Relaxed surfaces of IrRh15As8 (P-42m)

Miller indices refer to the conventional cell with roughly a = 5.7 Å, c = 11.4 Å. A slab's termination, or an adsorbate's site, needn't be the most stable one. Unless it was free, the lattice is the bulk crystal's, which may come from another functional.

A (112) slab (24 As, 3 Ir and 45 Rh atoms), relaxed in RPBE with the first 40 atoms held:
72
Lattice="8.1655 0 0 0 14.1453 0 0 0 22.6773" pbc="T T F"
Rh 0 0.005 6.047
Rh 4.083 0.006 6.047
Rh 2.042 3.54 6.044
Rh 6.123 3.54 6.044
Rh 0 7.071 6.042
Rh 4.083 7.075 6.049
Rh 2.046 10.615 6.044
Rh 6.12 10.615 6.044
As 2.042 1.184 6.749
As 6.124 1.184 6.749
As 4.083 4.718 6.747
As 2.039 8.255 6.746
As 6.126 8.255 6.746
As 0 11.79 6.747
As 0 4.715 6.75
As 4.083 11.795 6.755
Rh 0 2.36 7.617
Rh 4.083 2.364 7.619
Rh 2.042 5.896 7.618
Rh 6.124 5.896 7.618
Ir 0 9.432 7.612
Rh 4.083 9.434 7.62
Rh 2.04 12.973 7.619
Rh 6.125 12.973 7.619
Rh 2.041 1.181 9.256
Rh 6.124 1.181 9.256
Rh 0 4.714 9.254
Rh 4.083 4.715 9.255
Rh 2.041 8.253 9.256
Rh 6.124 8.253 9.256
Rh 0 11.792 9.257
Rh 4.083 11.793 9.258
As 0 2.359 10.088
As 4.083 2.358 10.089
As 2.043 5.896 10.089
As 6.123 5.896 10.089
As 0 9.434 10.088
As 4.083 9.432 10.091
As 2.042 12.969 10.09
As 6.124 12.969 10.09
Rh 4.083 0.001 10.92
Rh 2.042 3.536 10.925
Rh 6.123 3.536 10.925
Rh 0 7.074 10.925
Ir 4.083 7.078 10.918
Rh 2.042 10.612 10.92
Rh 6.123 10.612 10.92
Rh 0 14.142 10.915
Rh 0 2.34 12.553
Rh 4.083 2.35 12.563
Rh 2.05 5.899 12.553
Rh 6.116 5.899 12.553
Rh 0 9.436 12.564
Rh 4.083 9.438 12.559
Rh 2.043 12.965 12.559
Rh 6.123 12.965 12.559
As 2.049 3.528 13.438
As 6.117 3.528 13.438
As 0 7.086 13.44
As 4.083 7.077 13.422
As 2.04 10.611 13.431
As 6.126 10.611 13.431
As 0 14.14 13.422
As 4.083 14.142 13.43
Rh 2.04 1.171 14.138
Rh 6.125 1.171 14.138
Ir 0 4.718 14.05
Rh 4.083 4.716 14.139
Rh 2.046 8.256 14.138
Rh 6.12 8.256 14.138
Rh 0 11.792 14.136
Rh 4.083 11.784 14.133

A (112) slab with H added as an adsorbate (24 As, 1 H, 3 Ir and 45 Rh atoms), relaxed in RPBE with the first 40 atoms held:
73
Lattice="8.1655 0 0 0 14.1453 0 0 0 22.6773" pbc="T T F"
Rh 0 0.005 6.047
Rh 4.083 0.006 6.047
Rh 2.042 3.54 6.044
Rh 6.123 3.54 6.044
Rh 0 7.071 6.042
Rh 4.083 7.075 6.049
Rh 2.046 10.615 6.044
Rh 6.12 10.615 6.044
As 2.042 1.184 6.749
As 6.124 1.184 6.749
As 4.083 4.718 6.747
As 2.039 8.255 6.746
As 6.126 8.255 6.746
As 0 11.79 6.747
As 0 4.715 6.75
As 4.083 11.795 6.755
Rh 0 2.36 7.617
Rh 4.083 2.364 7.619
Rh 2.042 5.896 7.618
Rh 6.124 5.896 7.618
Ir 0 9.432 7.612
Rh 4.083 9.434 7.62
Rh 2.04 12.973 7.619
Rh 6.125 12.973 7.619
Rh 2.041 1.181 9.256
Rh 6.124 1.181 9.256
Rh 0 4.714 9.254
Rh 4.083 4.715 9.255
Rh 2.041 8.253 9.256
Rh 6.124 8.253 9.256
Rh 0 11.792 9.257
Rh 4.083 11.793 9.258
As 0 2.359 10.088
As 4.083 2.358 10.089
As 2.043 5.896 10.089
As 6.123 5.896 10.089
As 0 9.434 10.088
As 4.083 9.432 10.091
As 2.042 12.969 10.09
As 6.124 12.969 10.09
Rh 2.034 3.542 10.941
Rh 6.132 3.542 10.942
Rh 0 7.072 10.937
Ir 4.083 7.085 10.921
Rh 2.042 10.614 10.916
Rh 6.124 10.614 10.916
Rh 0 14.139 10.916
Rh 4.083 14.144 10.919
Rh 0 2.311 12.568
Rh 4.083 2.331 12.559
Rh 2.068 5.922 12.566
Rh 6.097 5.922 12.565
Rh 4.083 9.447 12.556
Rh 0 9.458 12.56
Rh 2.04 12.959 12.558
Rh 6.126 12.959 12.557
As 2.08 3.504 13.442
As 6.086 3.504 13.443
As 0 7.136 13.445
As 4.083 7.104 13.44
As 2.042 10.622 13.429
As 6.124 10.622 13.429
As 0 14.12 13.431
As 4.083 14.128 13.428
Ir -0.001 4.723 13.937
Rh 2.047 1.151 14.14
Rh 6.119 1.151 14.14
Rh 4.083 4.719 14.128
Rh 2.046 8.285 14.142
Rh 6.121 8.285 14.143
Rh 4.083 11.786 14.141
Rh 0 11.788 14.151
H 8.156 4.728 15.511

A (112) slab with H added as an adsorbate (24 As, 1 H, 3 Ir and 45 Rh atoms), relaxed in RPBE with the first 40 atoms held:
73
Lattice="8.1655 0 0 0 14.1453 0 0 0 22.6773" pbc="T T F"
Rh 2.041 1.173 6.038
Rh 6.125 1.173 6.038
Rh 4.083 4.717 6.037
Rh 2.045 8.255 6.038
Rh 6.12 8.255 6.038
Rh 0 11.792 6.039
Rh 4.083 11.784 6.043
Ir 0 4.719 6.125
As 2.049 3.529 6.74
As 6.117 3.529 6.74
As 0 7.086 6.738
As 2.04 10.611 6.744
As 6.126 10.611 6.744
As 4.083 14.143 6.746
As 4.083 7.077 6.753
As 0 14.142 6.752
Rh 0 2.343 7.623
Rh 4.083 2.352 7.615
Rh 2.049 5.899 7.624
Rh 6.117 5.899 7.624
Rh 0 9.436 7.612
Rh 4.083 9.438 7.617
Rh 2.043 12.965 7.617
Rh 6.123 12.965 7.617
Rh 0 0.002 9.254
Rh 4.083 0.002 9.254
Rh 2.041 3.538 9.255
Rh 6.124 3.538 9.255
Rh 0 7.075 9.254
Ir 4.083 7.075 9.254
Rh 2.041 10.612 9.254
Rh 6.124 10.612 9.254
As 0 2.359 10.089
As 4.083 2.358 10.088
As 2.043 5.896 10.088
As 6.123 5.896 10.088
As 0 9.434 10.089
As 4.083 9.432 10.086
As 2.042 12.969 10.087
As 6.124 12.969 10.087
Rh 2.042 1.184 10.932
Rh 6.124 1.173 10.915
Rh 0.008 4.708 10.936
Rh 4.075 4.71 10.938
Rh 2.042 8.259 10.918
Rh 6.124 8.257 10.919
Rh -0.001 11.789 10.915
Rh 4.083 11.791 10.911
Rh 4.109 2.336 12.568
Rh 8.138 2.333 12.569
Rh 2.041 5.935 12.572
Rh 6.124 5.918 12.555
Ir 0.003 9.436 12.563
Rh 4.08 9.439 12.556
Rh 2.041 12.947 12.553
Rh 6.125 12.965 12.554
As 2.041 1.121 13.428
As 6.123 1.156 13.444
As 4.12 4.745 13.433
As 8.126 4.743 13.428
As 2.04 8.275 13.439
As 6.125 8.271 13.431
As 4.086 11.783 13.419
As 8.162 11.78 13.429
Rh 2.042 3.534 13.95
Rh 6.123 3.537 14.128
Rh 4.09 7.095 14.134
Rh 8.157 7.092 14.142
Rh 2.046 10.617 14.147
Rh 6.12 10.614 14.141
Rh 4.083 14.119 14.139
Rh 8.164 14.12 14.137
H 2.056 3.572 15.503

A (112) slab with S added as an adsorbate (24 As, 3 Ir, 45 Rh and 1 S atoms), relaxed in RPBE with the first 40 atoms held:
73
Lattice="8.1655 0 0 0 14.1453 0 0 0 22.6773" pbc="T T F"
Rh 0 0.005 6.047
Rh 4.083 0.006 6.047
Rh 2.042 3.54 6.044
Rh 6.123 3.54 6.044
Rh 0 7.071 6.042
Rh 4.083 7.075 6.049
Rh 2.046 10.615 6.044
Rh 6.12 10.615 6.044
As 2.042 1.184 6.749
As 6.124 1.184 6.749
As 4.083 4.718 6.747
As 2.039 8.255 6.746
As 6.126 8.255 6.746
As 0 11.79 6.747
As 0 4.715 6.75
As 4.083 11.795 6.755
Rh 0 2.36 7.617
Rh 4.083 2.364 7.619
Rh 2.042 5.896 7.618
Rh 6.124 5.896 7.618
Ir 0 9.432 7.612
Rh 4.083 9.434 7.62
Rh 2.04 12.973 7.619
Rh 6.125 12.973 7.619
Rh 2.041 1.181 9.256
Rh 6.124 1.181 9.256
Rh 0 4.714 9.254
Rh 4.083 4.715 9.255
Rh 2.041 8.253 9.256
Rh 6.124 8.253 9.256
Rh 0 11.792 9.257
Rh 4.083 11.793 9.258
As 0 2.359 10.088
As 4.083 2.358 10.089
As 2.043 5.896 10.089
As 6.123 5.896 10.089
As 0 9.434 10.088
As 4.083 9.432 10.091
As 2.042 12.969 10.09
As 6.124 12.969 10.09
Rh -0.001 0.009 10.929
Rh 4.084 0.012 10.931
Rh 2.043 3.542 10.924
Rh 6.123 3.529 10.918
Rh 0.012 7.075 10.918
Ir 4.07 7.079 10.913
Rh 2.043 10.605 10.936
Rh 6.125 10.608 10.911
Rh 6.112 5.901 12.492
Rh 0.047 2.386 12.582
Rh 4.038 2.388 12.591
Rh 2.05 5.821 12.607
Rh 4.134 9.453 12.581
Rh 8.124 9.454 12.583
Rh 6.124 12.94 12.554
Rh 2.044 12.97 12.564
As 4.083 0.001 13.429
As 6.123 3.442 13.38
As 0.076 7.122 13.375
As 4.023 7.115 13.375
As 2.043 10.633 13.441
As 0.004 14.143 13.423
As 2.044 3.553 13.535
As 6.129 10.594 13.471
Rh 6.129 1.14 14.128
Rh 2.049 8.295 14.131
Rh 4.089 11.797 14.147
Rh 2.04 1.173 14.158
Rh 4.267 4.822 14.247
Ir 8.012 4.809 14.186
Rh 6.128 8.041 14.242
Rh 8.165 11.801 14.15
S 6.195 5.849 15.395

A (112) slab with S added as an adsorbate (24 As, 3 Ir, 45 Rh and 1 S atoms), relaxed in RPBE with the first 40 atoms held:
73
Lattice="8.1655 0 0 0 14.1453 0 0 0 22.6773" pbc="T T F"
Rh 0 0.005 6.047
Rh 4.083 0.006 6.047
Rh 2.042 3.54 6.044
Rh 6.123 3.54 6.044
Rh 0 7.071 6.042
Rh 4.083 7.075 6.049
Rh 2.046 10.615 6.044
Rh 6.12 10.615 6.044
As 2.042 1.184 6.749
As 6.124 1.184 6.749
As 4.083 4.718 6.747
As 2.039 8.255 6.746
As 6.126 8.255 6.746
As 0 11.79 6.747
As 0 4.715 6.75
As 4.083 11.795 6.755
Rh 0 2.36 7.617
Rh 4.083 2.364 7.619
Rh 2.042 5.896 7.618
Rh 6.124 5.896 7.618
Ir 0 9.432 7.612
Rh 4.083 9.434 7.62
Rh 2.04 12.973 7.619
Rh 6.125 12.973 7.619
Rh 2.041 1.181 9.256
Rh 6.124 1.181 9.256
Rh 0 4.714 9.254
Rh 4.083 4.715 9.255
Rh 2.041 8.253 9.256
Rh 6.124 8.253 9.256
Rh 0 11.792 9.257
Rh 4.083 11.793 9.258
As 0 2.359 10.088
As 4.083 2.358 10.089
As 2.043 5.896 10.089
As 6.123 5.896 10.089
As 0 9.434 10.088
As 4.083 9.432 10.091
As 2.042 12.969 10.09
As 6.124 12.969 10.09
Rh 4.083 -0.001 10.91
Rh 2.043 3.546 10.937
Rh 6.122 3.546 10.937
Rh 0 7.081 10.926
Ir 4.083 7.075 10.913
Rh 2.033 10.613 10.915
Rh 6.133 10.613 10.915
Rh 0 14.135 10.93
Rh 4.083 9.439 12.517
Rh 0 2.342 12.558
Rh 4.083 2.325 12.56
Rh 2.011 5.938 12.578
Rh 6.154 5.938 12.578
Rh 0 9.365 12.61
Rh 2.089 12.985 12.577
Rh 6.077 12.985 12.577
As 0 0.016 13.433
As 2.047 3.529 13.438
As 6.118 3.529 13.438
As 4.083 7 13.38
As 1.973 10.655 13.373
As 6.192 10.655 13.373
As 0 7.1 13.531
As 4.083 14.129 13.469
Ir 0 4.718 14.065
Rh 4.083 4.688 14.129
Rh 0 11.83 14.129
Rh 2.043 1.18 14.157
Rh 6.123 1.18 14.157
Rh 2.208 8.364 14.244
Rh 5.957 8.364 14.244
Rh 4.083 11.591 14.239
S 4.083 9.431 15.395
